Relaxed surfaces of GaCdSbS (Pca21)

Miller indices refer to the conventional cell with roughly a = 7.3 Å, b = 8.5 Å, c = 6.9 Å. A slab's termination, or an adsorbate's site, needn't be the most stable one. Unless it was free, the lattice is the bulk crystal's, which may come from another functional.

A (112) slab (16 Cd, 16 Ga, 16 S and 16 Sb atoms), relaxed in r2SCAN+rVV10 with the first 24 atoms held:
64
Lattice="11.0863 0 0 -1.4312 13.0169 0 0 0 25.9784" pbc="T T F"
S 3.542 1.97 10.883
Sb -0.324 7.949 10.861
Ga 9.822 2.873 10.983
S 10.672 0.793 11.629
Ga 5.737 1.792 11.668
Cd 8.297 8.842 11.733
S 6.673 6.848 11.917
Sb 5.152 12.385 12.174
Cd 4.275 7.714 12.448
Cd 1.983 0.904 12.639
S 2.717 5.671 12.663
Ga 0.522 6.457 12.837
Sb 1.156 11.238 12.902
Sb 9.931 4.454 13.077
Cd 7.616 12.793 13.354
Ga 7.523 5.376 13.522
Sb 5.934 3.306 13.804
S 8.369 10.345 13.826
Ga 3.563 11.248 13.926
S 4.413 9.168 14.573
Ga -0.522 10.167 14.611
Cd 3.47 4.2 14.676
S 1.846 2.206 14.86
Sb 0.324 7.743 15.118
Sb 10.463 1.602 7.269
Sb 4.785 12.407 7.549
S 8.39 6.439 7.83
Ga 7.996 1.246 8.046
Cd 7.069 8.568 8.204
Ga 4.665 7.653 8.478
S 4.37 5.435 8.625
S 0.535 11.561 8.865
Cd 3.97 0.141 9.031
Sb 0.283 3.738 9.053
Ga 10.182 6.095 9.075
Cd 9.327 12.602 9.307
Cd 6.738 5.466 9.621
S 7.664 10.478 9.738
Ga 5.398 11.219 9.831
Sb 7.412 2.837 10.003
Sb 3.616 9.25 10.203
Cd 2.812 4.416 10.357
Ga 1.159 10.142 10.504
Cd 10.549 3.231 15.496
S 8.907 1.14 15.637
Cd 6.781 9.255 15.663
Ga 6.668 1.856 15.906
Sb 7.597 6.614 15.97
Sb 3.583 12.811 15.973
Cd 2.815 8.12 16.245
Ga 2.685 0.779 16.62
S 3.643 5.735 16.718
Sb -0.364 11.571 16.907
Ga 5.808 5.073 17.125
Ga 10.051 6.774 17.098
Cd 8.022 12.131 17.077
S -0.398 4.631 17.671
Cd 4.073 10.834 17.804
S 6.534 10.368 17.922
Cd 2.023 4.156 18.008
Ga 0.194 9.087 17.979
Sb 6.11 2.832 18.364
S 2.457 9.049 18.583
Sb 3.391 1.975 18.898

A (320) slab (20 Cd, 20 Ga, 20 S and 20 Sb atoms), relaxed in r2SCAN+rVV10:
80
Lattice="6.9702 0 0 0 28.9578 0 0 0 23.1009" pbc="T T F"
Sb 5.96 15.103 6.817
Sb 2.504 3.24 6.993
Sb 5.962 22.068 7.019
S 2.781 10.541 7.092
S 6.231 8.007 7.254
S 2.734 17.769 7.337
Sb 2.453 24.94 7.259
S 6.217 0.598 7.536
Cd 3.8 8.36 7.663
Ga 0.143 2.628 7.783
Cd 0.485 10.104 7.819
Ga 3.667 15.772 7.79
Ga 6.964 24.296 7.812
Cd 3.751 0.983 7.869
Cd 0.293 17.296 7.866
Ga 3.651 22.73 7.983
Ga 6.701 14.038 9.11
Sb 5.84 4.359 9.222
Ga 6.758 6.826 9.163
Cd 3.605 11.652 9.21
Ga 3.197 4.222 9.346
S 6.202 11.719 9.335
Sb 2.402 6.748 9.378
Sb 2.385 14.135 9.391
Cd 3.627 18.837 9.491
S 2.69 21.259 9.488
Cd 0.045 21.372 9.524
Ga 3.224 26.035 9.541
Sb 5.862 25.951 9.49
S 6.211 18.878 9.613
S 2.687 28.339 9.55
Cd 0.108 28.436 9.687
S 2.671 3.103 11.363
Sb 5.875 7.986 11.356
S 2.693 10.415 11.359
Sb 5.901 15.132 11.372
Cd 0.076 3.258 11.468
Ga 3.244 8.129 11.46
Cd 0.098 10.485 11.45
Ga 6.762 17.608 11.498
Cd 3.561 0.643 11.633
Ga 3.277 15.251 11.603
Ga 6.729 24.73 11.641
S 6.157 0.797 11.738
Sb 2.416 17.727 11.729
Cd 3.583 22.374 11.651
S 6.178 22.443 11.742
Sb 2.39 24.872 11.744
Cd 3.593 4.422 13.414
S 2.726 13.981 13.488
S 6.172 4.519 13.551
Ga 6.709 6.823 13.56
Sb 2.377 6.908 13.611
Cd 3.53 11.487 13.577
S 6.175 11.6 13.613
Cd 0.142 14.022 13.61
Sb 5.87 18.723 13.71
Sb 5.887 26.11 13.723
S 2.717 21.139 13.766
Ga 6.682 28.637 13.755
Cd 0.12 21.206 13.891
Ga 3.273 26.033 13.938
Sb 2.355 28.5 13.879
Ga 3.216 18.821 13.991
Ga 0.166 10.128 15.118
Cd 0.265 2.918 15.232
Cd 3.778 15.563 15.235
Ga 3.628 1.272 15.318
Ga 3.478 8.562 15.289
Ga 0.182 17.087 15.311
Cd 3.97 22.755 15.282
Cd 0.315 24.499 15.438
S 2.731 3.302 15.565
Sb 5.938 7.919 15.842
S 6.219 15.09 15.764
S 2.746 24.851 15.847
S 6.266 22.318 16.009
Sb 5.989 0.661 16.108
Sb 2.477 10.791 16.082
Sb 2.475 17.756 16.284

A (210) slab (16 Cd, 16 Ga, 16 S and 16 Sb atoms), relaxed in r2SCAN+rVV10 with the first 24 atoms held:
64
Lattice="6.9702 0 0 0 18.1952 0 0 0 27.3863" pbc="T T F"
Sb 5.939 13.732 11.386
Ga 3.325 13.771 11.622
Ga 6.81 16.19 11.599
Sb 2.454 16.229 11.835
Cd 3.669 2.767 12.211
S 6.242 2.79 12.374
Ga 6.81 5.055 12.493
Sb 2.454 5.203 12.682
Cd 3.669 9.905 13.072
S 6.242 10.008 13.199
S 2.757 12.326 13.37
Cd 0.184 12.429 13.498
Sb 5.939 17.131 13.888
Ga 3.325 17.278 14.077
S 2.757 1.348 14.196
Cd 0.184 1.372 14.359
Sb 5.939 6.105 14.735
Ga 6.81 8.563 14.948
Ga 3.325 6.144 14.971
Sb 2.454 8.602 15.184
Cd 3.669 13.335 15.561
S 6.242 13.359 15.723
Ga 6.81 15.624 15.842
Sb 2.454 15.771 16.031
Sb 6.021 14.03 6.863
S 2.791 16.664 7.511
Sb 6.028 2.942 7.666
Ga 3.731 14.648 7.852
Cd 0.354 16.159 8.01
Sb 2.512 5.754 8.252
Ga 3.709 3.472 8.687
Ga 0.043 5.071 8.714
S 6.321 10.437 8.93
Ga 6.695 12.716 9.057
Sb 2.395 12.887 9.286
Cd 3.912 10.616 9.376
Cd 3.68 17.58 9.738
S 6.266 17.632 9.846
S 2.757 1.806 9.987
Cd 0.113 1.927 10.055
Sb 5.939 6.578 10.539
Ga 3.3 6.615 10.634
S 2.754 8.915 10.864
Cd 0.165 9.08 10.929
Cd 3.57 2.154 16.551
S 6.235 2.362 16.57
S 2.786 4.69 16.723
Cd 0.205 4.783 16.838
Sb 5.915 9.46 17.26
Ga 3.26 9.538 17.524
S 2.77 11.865 17.54
Cd 0.18 11.893 17.739
Ga 0.276 0.764 17.867
Sb 5.887 16.742 18.081
Ga 3.214 16.816 18.34
Cd 3.835 6.167 18.563
Ga 0.226 7.692 18.721
Sb 2.573 1.11 18.929
S 6.273 5.668 19.07
Cd 4.022 13.284 19.239
Cd 0.398 14.983 19.588
Sb 2.523 8.292 19.726
S 6.312 12.778 19.949
S 2.816 15.301 20.061

A (102) slab (32 Cd, 32 Ga, 32 S and 32 Sb atoms), relaxed in r2SCAN+rVV10 with the first 46 atoms held:
128
Lattice="16.2068 0 0 0 16.6597 0 0 0 26.9653" pbc="T T F"
Ga 14.459 1.112 11.222
Ga 14.459 9.442 11.222
Cd 14.812 5.235 11.435
Cd 14.812 13.565 11.435
Ga 5.497 7.217 11.631
Ga 5.497 15.547 11.631
Sb 2.889 7.277 11.909
Sb 2.889 15.606 11.909
Cd 5.44 3.095 12.039
Cd 5.44 11.425 12.039
S 2.871 3.138 12.253
S 2.871 11.468 12.253
Sb 9.715 1.053 12.518
Sb 9.715 9.383 12.518
S 9.992 5.191 12.721
S 9.992 13.521 12.721
Ga 11.157 7.217 12.795
Ga 11.157 15.547 12.795
Cd 11.51 3.095 13.008
Cd 11.51 11.425 13.008
Ga 2.195 1.112 13.204
Ga 2.195 9.442 13.204
Sb 15.793 1.053 13.483
Sb 15.793 9.383 13.483
Cd 2.138 5.235 13.613
Cd 2.138 13.565 13.613
S 15.776 5.191 13.826
S 15.776 13.521 13.826
Sb 6.412 7.277 14.091
Sb 6.412 15.606 14.091
S 6.69 3.138 14.294
S 6.69 11.468 14.294
Ga 7.855 1.112 14.368
Ga 7.855 9.442 14.368
Cd 8.208 5.235 14.581
Cd 8.208 13.565 14.581
Ga 15.099 7.217 14.777
Ga 15.099 15.547 14.777
Sb 12.491 7.277 15.056
Sb 12.491 15.606 15.056
Cd 15.043 3.095 15.186
Cd 15.043 11.425 15.186
S 12.473 3.138 15.399
S 12.473 11.468 15.399
Sb 3.11 1.053 15.664
Sb 3.11 9.383 15.664
Sb 13.783 9.254 7.318
S 12.702 5.227 7.434
Sb 3.312 7.329 7.447
S 12.609 13.515 7.423
Sb 3.274 15.663 7.471
S 3.624 3.058 8.108
S 3.642 11.39 8.109
Cd 14.896 5.183 8.261
Sb 9.502 7.368 8.332
Cd 14.784 13.619 8.318
Sb 9.187 15.656 8.355
Ga 4.474 1.033 8.549
Ga 12.153 7.416 8.458
Ga 4.488 9.358 8.59
Cd 12.161 11.104 8.734
Cd 4.636 5.298 8.769
Cd 4.635 13.663 8.784
Ga 11.614 15.055 8.774
Sb 15.977 1.013 9.071
S 9.382 3.106 9.059
S 9.674 11.404 9.089
Cd 11.739 3.695 9.174
Sb 16.034 9.306 9.187
Ga 1.651 7.338 9.515
Ga 1.612 15.843 9.564
S 0.581 5.195 9.7
S 0.535 13.61 9.681
Cd 1.758 2.787 9.849
Cd 1.757 11.303 9.784
Ga 9.029 9.381 9.924
Ga 8.944 1.047 9.988
Cd 8.885 5.409 10.243
Cd 8.918 13.559 10.258
Sb 6.301 1.044 10.393
Sb 6.356 9.369 10.391
S 6.246 5.21 10.74
S 6.259 13.528 10.747
Sb 12.985 15.608 10.941
Sb 13.005 7.278 10.966
S 13.282 3.151 11.144
S 13.319 11.472 11.16
S 3.339 5.231 15.839
S 3.416 13.602 15.821
Ga 4.584 7.212 15.995
Cd 4.831 11.481 16.04
Ga 4.63 15.627 16.041
Cd 4.847 3.188 16.064
Ga 11.976 1.092 16.485
Ga 11.939 9.413 16.511
Sb 9.309 1.002 16.572
Sb 9.213 9.454 16.666
Cd 11.771 5.272 16.793
Cd 11.633 13.571 16.753
S 9.131 5.422 17.034
S 8.969 13.594 17.116
Cd 1.358 13.51 17.237
Sb 16.071 15.766 17.308
S 16.122 3.153 17.38
Sb 0.234 7.082 17.363
Ga 7.904 7.364 17.509
S 0.229 11.303 17.501
Ga 7.966 15.648 17.511
Ga 1.342 1.307 17.656
Cd 8.154 3.166 17.667
Ga 1.626 9.334 17.818
Cd 7.672 11.399 17.818
Cd 1.98 4.713 18.067
S 5.884 3.525 18.428
Sb 5.486 7.164 18.526
Ga 14.102 7.208 18.524
Ga 4.176 9.522 18.567
Cd 14.162 11.336 18.639
S 5.322 11.564 18.579
Ga 13.803 15.568 18.57
Sb 5.577 15.681 18.557
Cd 14.014 2.995 18.709
Ga 4.788 1.573 18.789
S 12.98 5.284 19.026
S 12.923 13.534 18.974
Sb 12.282 0.925 19.136
Sb 12.516 9.208 19.096
Sb 2.501 2.394 19.754

A (110) slab (8 Cd, 8 Ga, 8 S and 8 Sb atoms), relaxed in r2SCAN+rVV10 with the first 12 atoms held:
32
Lattice="6.9702 0 0 0 11.0863 0 0 0 24.6641" pbc="T T F"
Cd 3.669 2.844 10.493
S 6.242 2.982 10.584
Ga 6.81 9.133 11.407
Sb 2.454 9.331 11.542
Cd 3.669 6.866 11.829
S 6.242 6.938 11.977
Ga 6.81 2.132 12.687
Sb 2.454 2.241 12.9
Sb 5.939 10.811 13.227
Ga 3.325 10.919 13.44
S 2.757 6.114 14.15
Cd 0.184 6.185 14.298
Sb 2.534 8.56 7.195
Sb 6.02 5.672 7.454
Ga 0.073 8.004 7.799
Ga 3.71 6.499 8.292
S 2.824 1.325 8.61
Sb 5.897 9.97 9.069
Cd 0.448 1.159 9.243
Ga 3.254 10.2 9.17
S 2.76 5.268 10.01
Cd 0.117 5.419 10.031
Sb 5.922 3.71 14.605
Ga 3.261 3.868 14.831
Cd 4.06 7.888 15.392
Cd 0.126 10.016 15.635
S 2.766 10.07 15.57
S 6.345 7.676 16.181
Ga 0.232 2.427 16.509
Cd 3.871 0.973 16.838
Sb 2.518 3.325 17.3
S 6.292 0.6 17.444

A (210) slab (16 Cd, 16 Ga, 16 S and 16 Sb atoms), relaxed in r2SCAN+rVV10 with the first 24 atoms held:
64
Lattice="6.9702 0 0 0 18.1952 0 0 0 27.3999" pbc="T T F"
Cd 3.669 18.021 11.364
S 6.242 18.044 11.527
Ga 6.81 2.114 11.646
Sb 2.454 2.262 11.835
Cd 3.669 6.963 12.225
S 6.242 7.067 12.353
S 2.757 9.384 12.524
Cd 0.184 9.488 12.651
Sb 5.939 14.19 13.041
Ga 3.325 14.337 13.23
S 2.757 16.602 13.349
Cd 0.184 16.626 13.512
Sb 5.939 3.163 13.888
Ga 3.325 3.202 14.124
Ga 6.81 5.622 14.101
Sb 2.454 5.661 14.337
Cd 3.669 10.394 14.714
S 6.242 10.417 14.876
Ga 6.81 12.682 14.995
Sb 2.454 12.83 15.184
Cd 3.669 17.531 15.574
S 6.242 17.635 15.702
S 2.757 1.757 15.873
Cd 0.184 1.861 16
Sb 6.044 18.192 6.814
Sb 2.521 2.833 7.4
Ga 3.739 0.561 7.833
Ga 0.063 2.115 7.859
S 6.313 7.464 8.177
Sb 2.579 10.157 8.184
Cd 3.857 7.793 8.595
Ga 0.214 9.414 8.839
S 6.334 14.66 8.906
S 2.745 17.097 9.121
Cd 0.071 17.113 9.213
Cd 3.933 14.847 9.375
Sb 5.933 3.604 9.686
Ga 3.296 3.675 9.788
S 2.772 5.97 10.023
Cd 0.195 6.044 10.14
Sb 5.928 10.872 10.566
Ga 3.283 10.757 10.664
Ga 6.819 13.348 10.711
Sb 2.451 13.247 11.006
Sb 5.911 6.548 16.394
Ga 3.261 6.604 16.668
S 2.776 8.932 16.692
Cd 0.188 8.975 16.891
Sb 5.953 13.778 17.228
Ga 3.342 13.694 17.507
Ga 6.766 16.267 17.565
Sb 2.441 16.159 17.664
Ga 0.283 4.899 17.905
Cd 3.552 2.98 18.057
S 6.232 2.863 18.209
Cd 4.037 10.296 18.427
Cd 0.387 12.02 18.785
Sb 2.572 5.438 18.91
S 6.328 9.796 19.129
S 2.816 12.307 19.267
Ga 3.715 17.65 19.357
Cd 0.41 1.026 19.604
S 2.848 1.405 19.999
Sb 6.063 16.885 20.037
